Relaxed surfaces of BaCu3O4 (Cmmm)

Miller indices refer to the conventional cell with roughly a = 5.5 Å, b = 11.0 Å, c = 4.0 Å. A slab's termination, or an adsorbate's site, needn't be the most stable one. Unless it was free, the lattice is the bulk crystal's, which may come from another functional.

A (001) slab (8 Ba, 24 Cu and 32 O atoms), relaxed in RPBE:
64
Lattice="6.2709 0 0 1.247 10.0388 0 0 0 32.3013" pbc="T T F"
Ba 0 0 8.195
O 4.365 0.642 9.718
O 3.153 9.396 9.718
O 0.627 1.938 9.771
O 6.891 8.101 9.771
Cu 2.492 1.242 9.878
Cu 4.987 2.602 9.871
Cu 2.531 7.437 9.871
Cu 5.026 8.796 9.878
Cu 1.33 3.796 9.975
Cu 6.188 6.243 9.975
O 5.766 4.36 10.149
O 1.752 5.679 10.149
O 3.101 3.034 10.17
O 4.417 7.005 10.17
Ba 3.759 5.019 11.973
Ba 0 0 12.09
O 4.347 0.637 13.984
Cu 2.488 1.245 14.047
Cu 5.03 8.794 14.047
O 3.171 9.402 13.984
O 0.644 1.924 14.051
Cu 5.012 2.52 14.091
O 3.11 3.088 14.133
Cu 1.279 3.777 14.13
Cu 6.239 6.262 14.13
O 4.408 6.951 14.133
Cu 2.506 7.519 14.091
O 6.874 8.115 14.051
O 5.698 4.378 14.186
O 1.82 5.66 14.186
Ba 3.759 5.019 16.15
Ba 0 0 16.154
O 4.331 0.641 18.117
O 3.186 9.398 18.117
Cu 2.48 1.242 18.173
O 0.649 1.932 18.171
Cu 5.018 2.499 18.213
Cu 2.5 7.54 18.213
O 6.869 8.107 18.171
Cu 5.038 8.797 18.173
O 3.115 3.095 18.253
Cu 1.271 3.775 18.257
O 5.683 4.382 18.32
O 1.835 5.657 18.32
Cu 6.247 6.264 18.257
O 4.403 6.943 18.253
Ba 3.759 5.019 20.213
Ba 0 0 20.331
O 0.658 1.986 22.133
O 6.86 8.053 22.133
O 4.264 0.659 22.153
O 3.254 9.379 22.153
Cu 2.429 1.223 22.328
Cu 5.089 8.816 22.328
Cu 5.042 2.417 22.432
Cu 1.267 3.777 22.425
Cu 6.251 6.262 22.425
Cu 2.476 7.621 22.432
O 3.132 3.082 22.532
O 4.386 6.957 22.532
O 5.665 4.377 22.585
O 1.853 5.662 22.585
Ba 3.759 5.019 24.109

A (001) slab with OH added as an adsorbate (8 Ba, 24 Cu, 1 H and 33 O atoms, net moment 0.7 μB), relaxed in RPBE with the first 33 atoms held:
66
Lattice="6.2709 0 0 1.247 10.0388 0 0 0 32.3013" pbc="T T F"
Ba 0 0 6.945
O 4.365 0.642 8.468
O 0.627 1.938 8.521
O 6.891 8.101 8.521
O 3.153 9.396 8.468
Cu 2.492 1.242 8.628
Cu 4.987 2.602 8.621
Cu 2.531 7.437 8.621
Cu 5.026 8.796 8.628
Cu 1.33 3.796 8.725
Cu 6.188 6.243 8.725
O 3.101 3.034 8.92
O 5.766 4.36 8.899
O 1.752 5.679 8.899
O 4.417 7.005 8.92
Ba 3.759 5.019 10.723
Ba 0 0 10.84
O 4.347 0.637 12.734
O 3.171 9.402 12.734
Cu 2.488 1.245 12.797
O 0.644 1.924 12.801
Cu 5.012 2.52 12.841
Cu 2.506 7.519 12.841
O 6.874 8.115 12.801
Cu 5.03 8.794 12.797
O 3.11 3.088 12.883
Cu 1.279 3.777 12.88
O 5.698 4.378 12.936
O 1.82 5.66 12.936
Cu 6.239 6.262 12.88
O 4.408 6.951 12.883
Ba 0 0 14.904
Ba 3.759 5.019 14.9
O 4.331 0.636 16.926
Cu 2.472 1.235 16.942
O 0.643 1.934 16.924
Cu 5.012 2.503 16.931
O 6.862 8.102 16.941
Cu 5.034 8.796 16.945
O 3.178 9.395 16.919
O 3.108 3.08 16.957
Cu 1.274 3.778 16.963
O 5.688 4.376 16.986
O 1.815 5.66 16.996
Cu 6.233 6.259 16.975
O 4.403 6.955 16.976
Cu 2.495 7.53 16.978
Ba 3.772 4.942 19.025
Ba 6.23 0.062 19.113
O 0.64 1.948 20.953
O 2.869 3.2 20.982
Cu 1.106 3.856 21.006
O 5.645 4.612 21.045
O 6.855 8.171 20.986
O 3.29 9.484 21.023
O 4.276 0.686 21.116
Cu 2.464 1.335 21.09
Cu 6.239 6.39 21.089
O 1.822 5.755 21.159
Cu 2.488 7.672 21.227
Cu 5.078 8.89 21.187
O 4.403 7.082 21.265
Cu 5.513 1.722 22.207
Ba 3.824 4.7 22.805
O 4.872 2.539 23.851
H 4.788 1.882 24.557

A (001) slab (8 Ba, 24 Cu and 32 O atoms, net moment 0.1 μB), relaxed in RPBE with the first 33 atoms held:
64
Lattice="6.2709 0 0 1.247 10.0388 0 0 0 32.3013" pbc="T T F"
Ba 0 0 6.945
O 4.365 0.642 8.468
O 0.627 1.938 8.521
O 6.891 8.101 8.521
O 3.153 9.396 8.468
Cu 2.492 1.242 8.628
Cu 4.987 2.602 8.621
Cu 2.531 7.437 8.621
Cu 5.026 8.796 8.628
Cu 1.33 3.796 8.725
Cu 6.188 6.243 8.725
O 3.101 3.034 8.92
O 5.766 4.36 8.899
O 1.752 5.679 8.899
O 4.417 7.005 8.92
Ba 3.759 5.019 10.723
Ba 0 0 10.84
O 4.347 0.637 12.734
O 3.171 9.402 12.734
Cu 2.488 1.245 12.797
O 0.644 1.924 12.801
Cu 5.012 2.52 12.841
Cu 2.506 7.519 12.841
O 6.874 8.115 12.801
Cu 5.03 8.794 12.797
O 3.11 3.088 12.883
Cu 1.279 3.777 12.88
O 5.698 4.378 12.936
O 1.82 5.66 12.936
Cu 6.239 6.262 12.88
O 4.408 6.951 12.883
Ba 0 0 14.904
Ba 3.759 5.019 14.9
Cu 2.495 1.24 16.93
O 0.653 1.919 16.862
Cu 5.022 2.503 16.926
Cu 1.267 3.771 16.94
O 4.354 0.631 16.976
O 3.116 3.088 16.953
O 5.679 4.378 16.986
O 1.821 5.652 17.019
Cu 6.239 6.26 17.011
O 4.404 6.945 17.038
Cu 2.502 7.523 16.997
O 6.876 8.11 17.01
Cu 5.038 8.792 17.008
O 3.176 9.401 16.992
Ba 0.065 0.081 19.006
Ba 3.743 4.912 18.967
O 0.393 2.429 20.621
Cu 0.816 4.356 21.063
O 5.356 5.123 21.104
O 2.573 3.665 21.174
Cu 5.934 6.922 21.27
O 6.574 8.708 21.262
O 2.943 9.97 21.297
Cu 2.073 1.824 21.388
O 1.523 6.258 21.417
Cu 5.189 1.917 21.532
Cu 2.182 8.161 21.499
O 4.095 7.593 21.612
Cu 4.765 9.42 21.69
O 3.695 1.226 22.235
Ba 3.518 5.29 22.799

A (001) slab with O added as an adsorbate (8 Ba, 24 Cu and 33 O atoms, net moment 1.4 μB), relaxed in RPBE with the first 33 atoms held:
65
Lattice="6.2709 0 0 1.247 10.0388 0 0 0 32.3013" pbc="T T F"
Ba 0 0 6.945
O 4.365 0.642 8.468
O 0.627 1.938 8.521
O 6.891 8.101 8.521
O 3.153 9.396 8.468
Cu 2.492 1.242 8.628
Cu 4.987 2.602 8.621
Cu 2.531 7.437 8.621
Cu 5.026 8.796 8.628
Cu 1.33 3.796 8.725
Cu 6.188 6.243 8.725
O 3.101 3.034 8.92
O 5.766 4.36 8.899
O 1.752 5.679 8.899
O 4.417 7.005 8.92
Ba 3.759 5.019 10.723
Ba 0 0 10.84
O 4.347 0.637 12.734
O 3.171 9.402 12.734
Cu 2.488 1.245 12.797
O 0.644 1.924 12.801
Cu 5.012 2.52 12.841
Cu 2.506 7.519 12.841
O 6.874 8.115 12.801
Cu 5.03 8.794 12.797
O 3.11 3.088 12.883
Cu 1.279 3.777 12.88
O 5.698 4.378 12.936
O 1.82 5.66 12.936
Cu 6.239 6.262 12.88
O 4.408 6.951 12.883
Ba 0 0 14.904
Ba 3.759 5.019 14.9
O 4.333 0.642 16.889
Cu 2.476 1.236 16.921
O 0.648 1.94 16.927
Cu 5.014 2.509 16.928
O 6.865 8.098 16.943
Cu 5.042 8.8 16.934
O 3.188 9.396 16.886
O 3.108 3.08 16.953
Cu 1.279 3.783 16.959
O 5.694 4.375 16.978
O 1.809 5.663 16.983
Cu 6.228 6.258 16.977
O 4.406 6.962 16.969
Cu 2.5 7.529 16.973
Ba 6.269 0.079 19.115
Ba 3.751 4.93 19.087
O 3.304 9.458 20.925
O 4.32 0.677 20.981
O 0.652 1.94 21.031
O 2.858 3.185 21.033
Cu 1.108 3.843 21.036
O 5.664 4.624 20.988
Cu 6.246 6.382 21.033
O 6.88 8.145 20.983
Cu 2.48 1.312 21.082
O 1.789 5.759 21.059
Cu 5.106 8.888 21.114
O 4.459 7.083 21.188
Cu 2.524 7.645 21.18
Cu 5.412 1.653 22.233
Ba 3.955 4.549 22.974
O 5.223 2.649 23.695

A (001) slab (8 Ba, 24 Cu and 32 O atoms, net moment 1.6 μB), relaxed in RPBE with the first 33 atoms held:
64
Lattice="6.2709 0 0 1.247 10.0388 0 0 0 32.3013" pbc="T T F"
Ba 0 0 6.945
O 4.365 0.642 8.468
O 0.627 1.938 8.521
O 6.891 8.101 8.521
O 3.153 9.396 8.468
Cu 2.492 1.242 8.628
Cu 4.987 2.602 8.621
Cu 2.531 7.437 8.621
Cu 5.026 8.796 8.628
Cu 1.33 3.796 8.725
Cu 6.188 6.243 8.725
O 3.101 3.034 8.92
O 5.766 4.36 8.899
O 1.752 5.679 8.899
O 4.417 7.005 8.92
Ba 3.759 5.019 10.723
Ba 0 0 10.84
O 4.347 0.637 12.734
O 3.171 9.402 12.734
Cu 2.488 1.245 12.797
O 0.644 1.924 12.801
Cu 5.012 2.52 12.841
Cu 2.506 7.519 12.841
O 6.874 8.115 12.801
Cu 5.03 8.794 12.797
O 3.11 3.088 12.883
Cu 1.279 3.777 12.88
O 5.698 4.378 12.936
O 1.82 5.66 12.936
Cu 6.239 6.262 12.88
O 4.408 6.951 12.883
Ba 0 0 14.904
Ba 3.759 5.019 14.9
O 4.343 0.636 16.841
Cu 2.487 1.246 16.918
Cu 5.021 8.792 16.92
O 3.161 9.4 16.889
O 0.646 1.934 16.973
Cu 5.009 2.515 16.951
O 3.11 3.099 16.992
Cu 1.271 3.782 17.027
Cu 6.232 6.261 17.046
O 4.4 6.945 17
Cu 2.501 7.515 16.981
O 6.866 8.113 16.986
O 5.681 4.379 17.094
O 1.818 5.656 17.093
Ba 6.252 0.006 18.913
Ba 3.753 4.947 19.081
O 4.055 1.068 20.716
O 6.675 8.585 21.054
Cu 4.895 9.304 21.107
O 3.078 9.869 21.076
O 2.767 3.616 21.248
O 5.534 5.012 21.29
Cu 6.126 6.793 21.251
Cu 2.312 1.737 21.391
O 1.73 6.254 21.399
O 4.305 7.491 21.383
Cu 2.342 8.104 21.378
Cu 0.979 4.222 21.453
Cu 5.467 1.75 21.621
O 0.711 2.434 22.279
Ba 3.661 5.288 22.867
